Relaxed structures from a DFT study of Sn on Ga's site next to interstitial H in InGaZnO4 (P2/m)

They can include metastable forms and reference structures, such as a clean host or a free molecule. Learned potentials proposed many of the starting structures, and made any amorphous part.

A periodic cell (Ga23HIn24O96SnZn24), relaxed in HSE06:
169
Lattice="-6.6269 -7.6318 8.5523 -6.6422 7.5823 -8.6074 -3.3892 -9.5682 -8.6349" pbc="T T T"
O -9.798 -2.171 -15.042
O -13.35 -5.798 -12.828
O -6.691 -5.785 -12.776
O -8.338 -2.935 -12.759
O -9.996 -5.767 -12.686
O -11.631 -2.929 -12.679
O -9.993 -0.059 -12.718
O -8.323 2.808 -12.666
In -11.678 -4.84 -11.693
In -8.351 -4.839 -11.659
In -10.007 -1.994 -11.614
In -6.684 -1.956 -11.65
In -8.327 0.907 -11.629
O -11.712 -6.752 -10.696
O -6.723 -3.872 -10.665
O -8.363 -1.021 -10.653
O -8.365 -6.731 -10.548
O -10.011 -3.893 -10.54
Zn -11.693 -6.747 -8.711
Zn -5.096 -6.631 -8.676
Zn -6.708 -3.816 -8.684
Zn -8.349 -0.987 -8.67
Ga -6.747 -9.605 -8.596
Ga -8.377 -6.738 -8.605
Ga -10.025 -3.887 -8.598
Ga -5.026 -0.982 -8.6
Ga -6.672 1.865 -8.591
O -13.417 -7.745 -8.426
O -6.769 -7.711 -8.408
O -8.405 -4.851 -8.399
O -4.986 -4.683 -8.397
O -10.06 -2 -8.42
O -6.708 3.744 -8.386
O -9.983 -7.658 -8.317
O -11.631 -4.81 -8.313
O -6.634 -1.879 -8.299
O -8.278 0.952 -8.297
O -13.347 -9.654 -6.491
O -6.838 -9.663 -6.507
O -15.073 -6.798 -6.469
O -8.402 -6.753 -6.456
O -10.051 -3.893 -6.464
O -11.693 -1.039 -6.468
O -9.977 -9.56 -6.369
O -11.622 -6.709 -6.368
O -5.077 -6.419 -6.433
O -13.265 -3.851 -6.357
O -3.403 -3.811 -6.438
O -5.048 -0.99 -6.436
O -6.694 1.85 -6.437
O -8.351 4.693 -6.423
O -6.647 -3.743 -6.343
O -8.282 -0.937 -6.341
O -9.922 1.897 -6.341
O -4.876 4.705 -6.302
Ga -8.396 -10.557 -6.161
Ga -10.003 -7.676 -6.172
Ga -11.651 -4.825 -6.171
Ga -14.859 -10.654 -6.128
Zn -11.656 -10.565 -6.084
Zn -5.047 -10.511 -6.079
Sn -3.539 -7.753 -6.149
Zn -13.333 -7.714 -6.098
Zn -6.685 -7.681 -6.088
Zn -8.33 -4.811 -6.084
Ga -5.029 -4.632 -6.089
Zn -9.987 -1.955 -6.071
Ga -6.663 -1.877 -6.132
Ga -8.302 0.943 -6.139
Zn -3.338 -1.887 -6.029
Zn -4.989 0.939 -6.029
Zn -6.638 3.788 -6.041
H -5.044 -8.621 -5.857
O -8.355 -10.534 -4.223
O -10.004 -7.678 -4.231
O -11.648 -4.83 -4.233
O -5.009 -4.761 -4.164
O -13.291 -1.963 -4.216
O -6.654 -1.914 -4.192
O -8.301 0.935 -4.205
O -9.999 -13.388 -4.097
O -11.642 -10.534 -4.098
O -13.305 -7.675 -4.111
O -6.648 -7.629 -4.085
O -8.295 -4.786 -4.1
O -9.952 -1.934 -4.092
O -11.604 0.913 -4.079
O -3.316 -1.901 -4.044
O -4.959 0.951 -4.046
In -11.662 -12.441 -3.08
In -8.35 -12.432 -3.109
In -9.995 -9.573 -3.108
In -6.679 -9.565 -3.111
In -11.648 -6.725 -3.117
In -8.331 -6.709 -3.113
In -13.297 -3.87 -3.122
In -9.975 -3.861 -3.111
In -6.668 -3.828 -3.069
In -11.618 -1.006 -3.07
In -8.305 -0.98 -3.093
In -9.956 1.869 -3.091
In -6.64 1.885 -3.061
In -5.032 -6.684 -3.018
In -3.342 -3.82 -3.046
In -4.988 -0.965 -3.038
In -1.672 -0.965 -3.031
In -3.317 1.885 -3.023
O -11.69 -14.363 -2.1
O -6.712 -11.483 -2.093
O -8.347 -8.626 -2.111
O -10 -5.78 -2.115
O -11.648 -2.946 -2.12
O -5.023 -2.89 -2.066
O -6.676 -0.025 -2.077
O -8.362 -14.343 -1.975
O -9.967 -11.466 -1.999
O -11.646 -8.619 -1.992
O -13.292 -5.768 -1.985
O -6.678 -5.74 -1.955
O -3.374 -5.738 -2.048
O -8.316 -2.89 -1.974
O -9.93 -0.017 -1.988
O -5.027 -8.608 -1.945
O -1.67 -2.876 -1.928
O -3.321 -0.013 -1.917
Ga -8.38 -14.353 -0.054
Ga -10.003 -11.452 -0.062
Zn -6.693 -11.476 -0.11
Zn -8.319 -8.61 -0.127
Zn -9.964 -5.774 -0.13
Zn -3.352 -5.726 -0.063
Zn -11.594 -2.947 -0.133
Zn -5.002 -2.891 -0.084
Zn -13.228 -0.142 -0.104
Zn -6.65 -0.025 -0.094
Ga -5.035 -8.614 0.001
Ga -6.679 -5.757 -0.011
Ga -8.317 -2.908 -0.031
Ga -1.683 -2.874 0.018
Ga -9.946 -0.061 -0.047
O -10.038 -9.574 0.145
O -8.414 -12.474 0.185
O -11.688 -6.735 0.153
O -5.067 -6.729 0.179
O -6.714 -3.882 0.179
O -11.493 -1.027 0.16
O -8.346 -1.032 0.17
O -1.727 -0.999 0.217
O -10.003 -15.292 0.258
O -6.632 -9.543 0.292
O -8.268 -6.686 0.284
O -9.893 -3.853 0.272
O -3.286 -3.79 0.318
O -4.972 -0.965 0.255
O -6.69 -5.774 2.148
O -8.332 -2.924 2.149
O -8.245 -8.568 2.254
O -9.886 -5.739 2.256
O -4.94 -2.86 2.268
Zn -8.35 -12.414 2.507
Ga -6.646 -9.551 2.452
Ga -8.28 -6.7 2.461
Zn -4.987 -6.688 2.548
Ga -9.901 -3.876 2.467
Ga -3.312 -3.803 2.468
Zn -6.64 -3.847 2.553
O -8.292 -6.694 4.404
In -6.636 -5.737 5.53
O -6.651 -7.655 6.522

A periodic cell (Ga23HIn24O96SnZn24, charge +1, net moment 1 μB), relaxed in HSE06:
169
Lattice="-6.6269 -7.6318 8.5523 -6.6422 7.5823 -8.6074 -3.3892 -9.5682 -8.6349" pbc="T T T"
O -9.978 -2.099 -14.722
H -10.289 -2.31 -13.804
O -13.354 -5.807 -12.835
O -6.69 -5.788 -12.79
O -11.547 -2.876 -12.755
O -8.356 -2.922 -12.771
O -9.99 -5.778 -12.695
O -10.005 -0.09 -12.714
O -8.312 2.814 -12.635
In -11.665 -4.846 -11.73
In -8.346 -4.841 -11.674
In -6.674 -1.96 -11.649
In -8.305 0.918 -11.586
In -9.992 -1.987 -11.429
O -11.712 -6.758 -10.712
O -6.711 -3.885 -10.668
O -8.359 -6.738 -10.564
O -8.323 -1.007 -10.618
O -10.018 -3.924 -10.541
Ga -13.374 -9.616 -8.653
Ga -14.967 -6.747 -8.708
Zn -11.675 -6.739 -8.728
Zn -5.081 -6.692 -8.718
Zn -6.693 -3.854 -8.687
Ga -8.382 -6.733 -8.625
Ga -10.025 -3.899 -8.584
Zn -8.325 -1.001 -8.623
Ga -5.025 -1 -8.594
Ga -6.668 1.855 -8.573
O -10.06 -2.006 -8.482
O -13.395 -7.739 -8.447
O -6.766 -7.71 -8.421
O -8.403 -4.855 -8.412
O -6.713 3.742 -8.374
O -9.978 -7.658 -8.328
O -11.633 -4.812 -8.313
O -4.977 -4.771 -8.301
O -6.617 -1.924 -8.285
O -8.276 0.945 -8.293
O -13.352 -9.618 -6.473
O -6.819 -9.574 -6.457
O -14.925 -6.696 -6.483
O -8.417 -6.732 -6.467
O -10.045 -3.881 -6.475
O -11.675 -1.048 -6.479
O -9.979 -9.547 -6.379
O -11.592 -6.688 -6.356
O -5.077 -6.595 -6.358
O -3.397 -3.869 -6.435
O -13.238 -3.834 -6.356
O -8.276 -0.961 -6.358
O -5.049 -1.011 -6.428
O -6.696 1.827 -6.43
O -9.926 1.865 -6.35
O -8.368 4.61 -6.426
O -6.639 -3.788 -6.333
O -4.893 4.713 -6.297
Ga -8.397 -10.534 -6.174
Ga -9.999 -7.668 -6.161
Ga -11.64 -4.812 -6.153
Ga -14.843 -10.65 -6.149
Zn -5.301 -10.675 -6.142
Zn -11.655 -10.558 -6.087
Zn -13.257 -7.691 -6.061
Zn -6.756 -7.654 -6.051
Sn -3.365 -7.572 -6.117
Zn -8.34 -4.802 -6.066
Ga -5.031 -4.708 -6.118
Zn -9.976 -1.958 -6.051
Ga -6.654 -1.914 -6.132
Zn -3.343 -1.924 -6.057
Ga -8.302 0.919 -6.131
Zn -4.988 0.916 -6.035
Zn -6.631 3.753 -6.039
O -8.346 -10.529 -4.234
O -9.995 -7.677 -4.22
O -11.64 -4.812 -4.211
O -5.009 -4.795 -4.183
O -13.285 -1.969 -4.23
O -6.669 -1.929 -4.194
O -8.313 0.907 -4.193
O -9.993 -13.376 -4.126
O -11.639 -10.528 -4.107
O -13.299 -7.667 -4.086
O -6.637 -7.636 -4.08
O -8.308 -4.793 -4.085
O -9.946 -1.945 -4.082
O -3.329 -1.925 -4.067
O -11.596 0.909 -4.101
O -4.964 0.938 -4.051
In -11.661 -12.446 -3.113
In -8.349 -12.427 -3.118
In -9.994 -9.576 -3.101
In -6.672 -9.56 -3.124
In -11.638 -6.722 -3.094
In -8.336 -6.71 -3.089
In -13.285 -3.86 -3.093
In -9.978 -3.858 -3.073
In -6.671 -3.836 -3.081
In -11.624 -1.008 -3.12
In -8.314 -0.99 -3.062
In -5 -0.98 -3.068
In -9.957 1.855 -3.084
In -6.64 1.871 -3.058
In -5.039 -6.679 -3.001
In -3.349 -3.828 -3.049
In -3.32 1.882 -3.045
O -11.674 -14.38 -2.119
O -6.676 -11.471 -2.137
O -8.344 -8.633 -2.107
O -10.002 -5.775 -2.089
O -11.652 -2.899 -2.077
O -5.028 -2.893 -2.071
O -6.673 -0.043 -2.064
O -8.373 -14.352 -2.002
O -9.991 -11.484 -1.997
O -11.638 -8.626 -1.981
O -13.276 -5.754 -1.964
O -3.373 -5.746 -2.046
O -8.314 -2.893 -1.959
O -9.991 -0.05 -1.951
O -5.048 -8.606 -1.933
O -6.684 -5.736 -1.948
O -1.672 -2.849 -1.927
O -3.311 -0.029 -1.937
Ga -10.006 -11.484 -0.06
Zn -6.675 -11.468 -0.139
Zn -8.33 -8.62 -0.127
Zn -9.978 -5.766 -0.106
Zn -3.351 -5.741 -0.06
Zn -11.623 -2.906 -0.098
Zn -5.006 -2.883 -0.091
Zn -6.66 -0.025 -0.083
Ga -5.04 -8.614 0.021
Ga -6.684 -5.753 -0.007
Ga -8.327 -2.903 -0.02
Ga -1.692 -2.901 -0.006
Ga -3.361 -0.016 -0.018
O -8.395 -12.464 0.131
O -10.041 -9.607 0.164
O -11.69 -6.753 0.168
O -5.074 -6.729 0.181
O -6.718 -3.873 0.194
O -8.381 -1.023 0.182
O -9.941 -15.326 0.328
O -6.637 -9.544 0.296
O -8.274 -6.69 0.289
O -9.92 -3.827 0.278
O -3.299 -3.798 0.303
O -1.731 -0.996 0.29
O -4.947 -0.947 0.303
O -11.614 -0.943 0.376
O -6.695 -5.771 2.145
O -8.343 -2.914 2.144
O -9.899 -5.736 2.238
O -8.251 -8.578 2.257
O -4.926 -2.843 2.26
Ga -6.642 -9.544 2.433
Ga -8.291 -6.703 2.428
Zn -8.299 -12.337 2.546
Zn -4.996 -6.695 2.525
Ga -9.908 -3.876 2.457
Ga -3.344 -3.854 2.467
Zn -6.64 -3.834 2.523
O -8.305 -6.693 4.374
In -8.31 -8.604 5.449
In -6.637 -5.731 5.46
O -6.669 -7.651 6.47
Zn -6.655 -7.697 8.381

A periodic cell (Ga23HIn24O96SnZn24, charge +2), relaxed in HSE06:
169
Lattice="-6.6269 -7.6318 8.5523 -6.6422 7.5823 -8.6074 -3.3892 -9.5682 -8.6349" pbc="T T T"
O -9.926 -1.944 -14.907
Ga -8.328 -2.921 -14.716
O -13.342 -5.789 -12.792
O -6.716 -5.746 -12.812
O -8.373 -2.913 -12.777
O -10.013 -0.068 -12.784
O -10.021 -5.758 -12.667
O -8.304 2.809 -12.687
In -8.369 -4.821 -11.666
In -6.694 -1.954 -11.655
In -8.33 0.909 -11.666
In -11.695 -4.879 -11.648
In -9.977 -1.929 -11.644
O -11.699 -6.792 -10.678
O -6.728 -3.876 -10.666
O -8.346 -0.998 -10.655
O -8.346 -6.751 -10.571
O -10.059 -3.847 -10.594
Ga -13.347 -9.619 -8.651
Zn -11.671 -6.76 -8.693
Zn -5.046 -6.735 -8.703
Zn -6.699 -3.874 -8.68
Zn -8.332 -1 -8.67
Ga -15.009 -6.779 -8.629
Ga -8.357 -6.757 -8.632
Zn -13.324 -3.911 -8.645
Ga -10.018 -3.888 -8.623
Ga -11.64 -1.015 -8.569
Ga -5.049 -0.997 -8.579
Ga -6.681 1.858 -8.602
O -6.753 -7.776 -8.394
O -13.392 -7.744 -8.435
O -8.418 -4.88 -8.445
O -10.037 -2.012 -8.416
O -6.723 3.748 -8.424
O -9.95 -7.676 -8.3
O -11.603 -4.822 -8.327
O -5.001 -4.812 -8.293
O -6.637 -1.937 -8.287
O -8.277 0.939 -8.299
Zn -4.847 -10.591 -6.499
O -13.375 -9.631 -6.484
O -15.03 -6.784 -6.495
O -10.028 -3.903 -6.469
O -11.683 -1.046 -6.488
O -8.355 -6.772 -6.444
O -11.602 -6.694 -6.367
O -3.411 -3.891 -6.447
O -13.248 -3.842 -6.406
O -6.624 -3.831 -6.35
O -5.068 -1.008 -6.432
O -6.705 1.859 -6.447
O -8.329 4.674 -6.404
O -9.978 -9.529 -6.342
O -4.967 -6.682 -6.317
O -8.265 -0.959 -6.346
O -9.893 1.883 -6.326
O -4.932 4.778 -6.311
Ga -11.63 -4.812 -6.168
Ga -6.663 -1.946 -6.159
Zn -11.705 -10.556 -6.069
Sn -8.274 -10.514 -6.112
O -6.525 -9.616 -6.146
Zn -13.32 -7.692 -6.092
Ga -9.991 -7.624 -6.138
Ga -3.356 -7.643 -6.118
Zn -8.329 -4.817 -6.064
Ga -5.016 -4.798 -6.142
Zn -9.966 -1.967 -6.078
Zn -3.36 -1.943 -6.099
Ga -8.283 0.912 -6.132
Zn -4.998 0.935 -6.085
Zn -6.651 -7.628 -5.971
Zn -6.62 3.767 -6.018
H -5.643 -10.056 -4.756
O -13.276 -1.976 -4.259
O -9.994 -7.678 -4.205
O -11.643 -4.818 -4.235
O -5.027 -4.797 -4.197
O -6.676 -1.954 -4.214
O -8.294 0.911 -4.186
O -9.988 -13.362 -4.096
O -11.639 -10.524 -4.094
O -8.351 -10.522 -4.098
O -13.29 -7.674 -4.112
O -8.305 -4.796 -4.08
O -9.945 -1.94 -4.097
O -3.319 -1.929 -4.122
O -11.591 0.915 -4.095
O -4.982 0.955 -4.097
O -5.101 -10.425 -4.022
O -6.672 -7.687 -3.979
In -5.007 -0.987 -3.179
In -11.679 -12.446 -3.099
In -11.655 -6.716 -3.103
In -8.346 -6.689 -3.061
In -5.014 -6.682 -3.054
In -13.285 -3.876 -3.129
In -9.979 -3.85 -3.096
In -6.666 -3.841 -3.073
In -3.35 -3.836 -3.116
In -11.614 -1.008 -3.114
In -8.305 -0.994 -3.08
In -9.954 1.843 -3.064
In -6.635 1.868 -3.061
In -3.325 1.911 -3.14
In -8.363 -12.461 -3.01
In -10.044 -9.565 -3.031
In -6.728 -9.504 -2.754
O -11.711 -14.389 -2.138
O -10.022 -5.757 -2.09
O -3.366 -5.728 -2.075
O -11.659 -2.913 -2.11
O -5.004 -2.864 -2.092
O -6.628 -0.065 -2.073
O -3.326 -0.027 -2.059
O -8.362 -14.371 -1.97
O -10.018 -11.486 -1.957
O -6.7 -11.502 -2.043
O -11.675 -8.614 -1.966
O -8.445 -8.582 -2.003
O -13.298 -5.762 -1.992
O -8.307 -2.89 -1.957
O -1.686 -2.859 -2.003
O -9.954 -0.055 -1.958
O -4.973 -8.581 -1.911
O -6.661 -5.73 -1.938
Zn -13.205 -0.024 -0.219
Ga -3.296 0 -0.222
Zn -9.987 -5.739 -0.111
Zn -3.334 -5.736 -0.091
Zn -11.624 -2.898 -0.127
Zn -4.971 -2.905 -0.137
Ga -1.686 -2.926 -0.113
Zn -6.642 -0.015 -0.117
Ga -10.029 -11.508 -0.016
Zn -8.363 -8.593 -0.015
Ga -6.658 -5.735 -0.003
Ga -8.31 -2.89 -0.021
O -1.73 -1.001 0.137
O -8.41 -12.48 0.153
O -10.073 -9.619 0.185
O -6.621 -9.523 0.216
O -11.697 -6.743 0.168
O -5.046 -6.709 0.204
O -6.685 -3.843 0.199
O -8.332 -1.007 0.199
O -9.975 -15.289 0.264
O -8.272 -6.64 0.302
O -9.915 -3.8 0.289
O -3.273 -3.787 0.305
O -11.567 -0.963 0.276
O -4.829 -0.904 0.39
O -6.677 -5.764 2.14
O -8.332 -2.906 2.149
O -8.247 -8.571 2.212
O -9.907 -5.699 2.244
O -4.894 -2.91 2.292
Ga -6.639 -9.547 2.427
Ga -8.292 -6.673 2.404
Ga -9.942 -3.822 2.427
Zn -8.326 -12.428 2.499
Zn -4.974 -6.684 2.529
Ga -3.255 -3.853 2.51
Zn -6.665 -3.859 2.561
O -8.293 -6.684 4.34
In -8.29 -8.605 5.383
In -6.635 -5.732 5.489
O -6.677 -7.663 6.452

A periodic cell (Ga23HIn24O96SnZn24), relaxed in HSE06:
169
Lattice="-6.6269 -7.6318 8.5523 -6.6422 7.5823 -8.6074 -3.3892 -9.5682 -8.6349" pbc="T T T"
O -9.993 -3.339 -14.681
H -10.092 -3.336 -13.721
O -13.367 -5.796 -12.821
O -6.665 -5.781 -12.755
O -8.303 -2.9 -12.771
O -9.992 -5.714 -12.713
O -11.632 -2.883 -12.687
O -10.005 -0.028 -12.625
O -8.314 2.832 -12.633
In -11.682 -4.82 -11.701
In -8.342 -4.81 -11.658
In -6.679 -1.938 -11.65
In -8.33 0.932 -11.592
In -10.006 -1.935 -11.534
O -11.697 -6.736 -10.715
O -6.708 -3.861 -10.652
O -8.376 -6.709 -10.566
O -8.329 -1.006 -10.612
O -10.01 -3.864 -10.549
Ga -13.36 -9.599 -8.66
Zn -11.686 -6.728 -8.726
Zn -5.06 -6.672 -8.679
Zn -6.693 -3.831 -8.673
Ga -6.757 -9.559 -8.647
Ga -8.389 -6.714 -8.622
Ga -10.028 -3.872 -8.598
Zn -8.333 -0.977 -8.633
Ga -5.025 -0.97 -8.59
Ga -6.67 1.899 -8.558
O -13.396 -7.724 -8.445
O -6.779 -7.684 -8.437
O -8.41 -4.834 -8.414
O -10.06 -1.986 -8.428
O -6.717 3.787 -8.367
O -9.985 -7.642 -8.32
O -11.625 -4.799 -8.325
O -4.982 -4.733 -8.318
O -6.619 -1.895 -8.278
O -8.273 0.971 -8.279
O -13.337 -9.619 -6.481
O -6.833 -9.545 -6.464
O -15.052 -6.741 -6.523
O -8.417 -6.722 -6.464
O -10.054 -3.879 -6.468
O -11.693 -1.047 -6.461
O -8.493 4.609 -6.479
O -9.981 -9.534 -6.374
O -11.623 -6.686 -6.351
O -5.037 -6.574 -6.375
O -13.261 -3.857 -6.357
O -3.402 -3.84 -6.437
O -5.046 -0.977 -6.43
O -8.272 -0.93 -6.351
O -9.952 1.872 -6.352
O -6.701 1.9 -6.425
O -6.627 -3.777 -6.333
Ga -14.786 -10.726 -6.197
Ga -8.396 -10.515 -6.166
Ga -10.011 -7.653 -6.168
Zn -11.647 -10.555 -6.085
Zn -5.271 -10.589 -6.145
Sn -3.443 -7.896 -6.134
Zn -13.35 -7.668 -6.086
Zn -6.711 -7.613 -6.061
Ga -11.648 -4.81 -6.145
Zn -8.339 -4.786 -6.073
Ga -5.013 -4.726 -6.117
Zn -9.975 -1.945 -6.065
Ga -6.65 -1.894 -6.147
Ga -8.297 0.961 -6.147
Zn -4.998 0.966 -6.053
Zn -6.634 3.907 -6.092
Zn -3.35 -1.908 -6.045
O -8.355 -10.518 -4.226
O -10.003 -7.667 -4.228
O -11.644 -4.797 -4.205
O -5.006 -4.769 -4.178
O -13.287 -1.973 -4.224
O -6.662 -1.899 -4.214
O -8.314 0.943 -4.206
O -9.996 -13.375 -4.095
O -11.639 -10.521 -4.101
O -13.31 -7.645 -4.097
O -6.641 -7.624 -4.079
O -8.31 -4.776 -4.092
O -9.947 -1.931 -4.089
O -3.323 -1.901 -4.06
O -11.605 0.923 -4.08
O -4.957 0.976 -4.065
In -11.655 -12.429 -3.077
In -8.354 -12.415 -3.097
In -10 -9.561 -3.104
In -6.683 -9.548 -3.097
In -11.651 -6.707 -3.111
In -8.332 -6.699 -3.107
In -13.294 -3.849 -3.076
In -9.972 -3.844 -3.058
In -6.662 -3.818 -3.106
In -11.621 -1.003 -3.115
In -8.307 -0.962 -3.091
In -1.678 -0.963 -3.078
In -5.001 -0.948 -3.085
In -9.959 1.876 -3.075
In -6.639 1.915 -3.099
In -5.027 -6.663 -3.008
In -3.347 -3.805 -3.027
In -3.315 1.897 -3.023
O -11.694 -14.355 -2.108
O -6.704 -11.465 -2.101
O -8.354 -8.618 -2.106
O -10.001 -5.784 -2.112
O -11.646 -2.895 -2.075
O -5.042 -2.853 -2.091
O -6.672 0 -2.086
O -8.329 -14.316 -2
O -9.991 -11.455 -1.985
O -11.645 -8.604 -1.981
O -13.284 -5.743 -1.955
O -6.681 -5.724 -1.962
O -3.378 -5.706 -2.026
O -8.283 -2.858 -1.997
O -9.97 -0.032 -1.96
O -5.055 -8.598 -1.916
O -1.675 -2.835 -1.913
O -3.328 -0.007 -1.939
Ga -8.362 -14.321 -0.06
Zn -6.688 -11.471 -0.111
Zn -8.325 -8.616 -0.124
Zn -9.952 -5.772 -0.125
Zn -3.363 -5.726 -0.053
Zn -11.576 -2.918 -0.078
Ga -8.301 -2.895 -0.056
Zn -5.019 -2.859 -0.111
Zn -6.659 -0.006 -0.104
Ga -10.008 -11.461 -0.041
Ga -5.045 -8.608 0.019
Ga -6.678 -5.746 -0.02
Ga -1.731 -2.875 0.039
O -9.963 -15.271 0.088
O -8.404 -12.442 0.14
O -10.045 -9.579 0.162
O -11.688 -6.721 0.177
O -5.079 -6.728 0.187
O -6.705 -3.871 0.169
O -9.857 -3.849 0.16
O -3.346 -3.793 0.237
O -8.365 -1.016 0.171
O -6.638 -9.543 0.307
O -8.254 -6.695 0.28
O -1.748 -0.958 0.252
O -11.586 -0.934 0.347
O -4.957 -0.927 0.298
O -6.691 -5.762 2.147
O -8.304 -2.916 2.137
O -9.857 -5.755 2.24
O -11.345 -3.014 2.187
O -8.247 -8.581 2.265
O -4.956 -2.825 2.267
Ga -6.648 -9.565 2.444
Zn -8.344 -12.41 2.543
Ga -8.263 -6.716 2.457
Zn -5.007 -6.7 2.548
Ga -9.811 -3.922 2.514
Ga -3.397 -3.852 2.491
Zn -6.629 -3.838 2.555
O -8.286 -6.684 4.399
In -6.627 -5.718 5.548
O -6.657 -7.67 6.479
Zn -6.646 -7.659 8.414

A periodic cell (Ga23HIn24O96SnZn24, charge +1, net moment 1 μB), relaxed in HSE06:
169
Lattice="-6.6269 -7.6318 8.5523 -6.6422 7.5823 -8.6074 -3.3892 -9.5682 -8.6349" pbc="T T T"
O -9.925 -2.06 -14.981
O -13.346 -5.802 -12.835
O -6.703 -5.78 -12.803
O -8.362 -2.919 -12.789
O -10.003 -5.774 -12.692
O -11.641 -2.92 -12.678
O -9.992 -0.058 -12.744
O -8.312 2.81 -12.654
In -11.68 -4.854 -11.692
In -8.355 -4.836 -11.685
In -6.687 -1.958 -11.663
In -10.003 -2 -11.606
In -8.309 0.915 -11.604
O -11.711 -6.767 -10.705
O -6.717 -3.881 -10.681
O -8.362 -1.021 -10.661
O -8.357 -6.735 -10.571
O -10.012 -3.9 -10.554
Zn -11.675 -6.744 -8.721
Zn -5.084 -6.675 -8.736
Zn -6.699 -3.846 -8.699
Zn -8.339 -1.002 -8.669
Ga -8.375 -6.735 -8.634
Ga -10.021 -3.889 -8.607
Ga -5.03 -0.998 -8.601
Ga -6.672 1.86 -8.583
O -13.405 -7.734 -8.451
O -6.759 -7.708 -8.415
O -8.403 -4.856 -8.417
O -10.057 -2.003 -8.439
O -6.713 3.744 -8.39
O -9.97 -7.659 -8.327
O -11.624 -4.811 -8.321
O -4.984 -4.755 -8.313
O -6.629 -1.916 -8.302
O -8.276 0.94 -8.308
O -13.373 -9.624 -6.486
O -6.773 -9.618 -6.488
O -14.97 -6.736 -6.469
O -8.402 -6.742 -6.462
O -10.042 -3.889 -6.473
O -11.684 -1.036 -6.479
O -9.961 -9.552 -6.371
O -11.597 -6.697 -6.37
O -5.048 -6.582 -6.376
O -3.401 -3.858 -6.433
O -13.245 -3.834 -6.371
O -8.271 -0.953 -6.354
O -5.051 -1.009 -6.441
O -6.698 1.841 -6.444
O -9.914 1.891 -6.352
O -8.35 4.682 -6.433
O -6.634 -3.788 -6.34
O -4.909 4.739 -6.307
Ga -14.918 -10.608 -6.172
Ga -8.366 -10.536 -6.17
Ga -9.993 -7.672 -6.167
Sn -3.392 -7.665 -6.151
Ga -11.638 -4.814 -6.165
Zn -5.075 -10.562 -6.072
Zn -11.665 -10.548 -6.104
Zn -13.274 -7.701 -6.079
Zn -6.74 -7.675 -6.075
Zn -8.337 -4.805 -6.075
Ga -5.024 -4.707 -6.121
Zn -9.98 -1.954 -6.074
Ga -6.657 -1.911 -6.14
Ga -8.3 0.926 -6.143
Zn -3.344 -1.916 -6.05
Zn -4.991 0.925 -6.049
Zn -6.64 3.773 -6.043
H -5.167 -8.689 -5.214
O -8.345 -10.521 -4.227
O -9.998 -7.673 -4.225
O -11.647 -4.819 -4.227
O -5.011 -4.798 -4.187
O -13.291 -1.961 -4.228
O -6.661 -1.931 -4.2
O -8.305 0.917 -4.205
O -9.997 -13.378 -4.129
O -11.645 -10.522 -4.118
O -13.299 -7.667 -4.099
O -6.648 -7.64 -4.075
O -8.303 -4.792 -4.091
O -9.949 -1.938 -4.095
O -3.319 -1.914 -4.064
O -11.599 0.913 -4.102
O -4.966 0.94 -4.064
In -11.669 -12.441 -3.132
In -8.354 -12.429 -3.131
In -10.002 -9.575 -3.11
In -6.69 -9.57 -3.07
In -11.643 -6.721 -3.104
In -8.342 -6.705 -3.09
In -13.291 -3.862 -3.108
In -9.978 -3.854 -3.097
In -6.669 -3.834 -3.081
In -3.344 -3.826 -3.06
In -11.622 -1.003 -3.104
In -8.309 -0.987 -3.084
In -4.994 -0.976 -3.068
In -1.676 -0.966 -3.064
In -9.954 1.859 -3.101
In -6.639 1.873 -3.067
In -3.323 1.885 -3.063
In -5.035 -6.679 -3.003
O -11.687 -14.368 -2.137
O -6.713 -11.494 -2.098
O -8.359 -8.625 -2.099
O -10.007 -5.77 -2.099
O -3.37 -5.744 -2.055
O -11.651 -2.916 -2.105
O -5.022 -2.895 -2.075
O -6.669 -0.04 -2.075
O -8.367 -14.344 -2.01
O -9.996 -11.484 -2.003
O -11.648 -8.626 -1.991
O -5.018 -8.604 -1.954
O -13.282 -5.759 -1.977
O -6.683 -5.738 -1.952
O -8.314 -2.89 -1.967
O -9.96 -0.034 -1.975
O -1.673 -2.863 -1.937
O -3.32 -0.014 -1.94
Zn -13.26 -0.108 -0.157
Ga -8.337 -14.326 -0.109
Ga -10.011 -11.479 -0.067
Zn -6.681 -11.469 -0.111
Zn -8.331 -8.614 -0.112
Zn -9.977 -5.762 -0.115
Zn -3.345 -5.728 -0.064
Zn -11.616 -2.919 -0.122
Zn -4.996 -2.881 -0.093
Zn -6.643 -0.026 -0.093
Ga -5.027 -8.61 -0.001
Ga -6.68 -5.75 -0.007
Ga -8.322 -2.898 -0.026
Ga -1.685 -2.877 0.002
Ga -9.964 -0.048 -0.039
Ga -3.342 -0.026 -0.005
O -8.406 -12.467 0.156
O -10.046 -9.605 0.153
O -11.691 -6.75 0.157
O -5.066 -6.725 0.169
O -6.711 -3.868 0.186
O -8.359 -1.016 0.181
O -1.722 -0.992 0.22
O -9.961 -15.265 0.277
O -6.627 -9.535 0.275
O -8.274 -6.68 0.283
O -9.913 -3.829 0.278
O -3.287 -3.789 0.308
O -11.548 -0.982 0.268
O -4.942 -0.947 0.294
O -6.692 -5.768 2.137
O -8.341 -2.91 2.139
O -8.252 -8.573 2.236
O -9.9 -5.725 2.24
O -4.922 -2.841 2.267
Ga -6.641 -9.537 2.438
Ga -8.291 -6.694 2.43
Ga -9.923 -3.853 2.44
Zn -8.312 -12.366 2.526
Zn -4.985 -6.683 2.523
Zn -6.638 -3.83 2.519
Ga -3.312 -3.813 2.462
O -8.3 -6.697 4.375
In -6.637 -5.733 5.473
O -6.657 -7.64 6.496
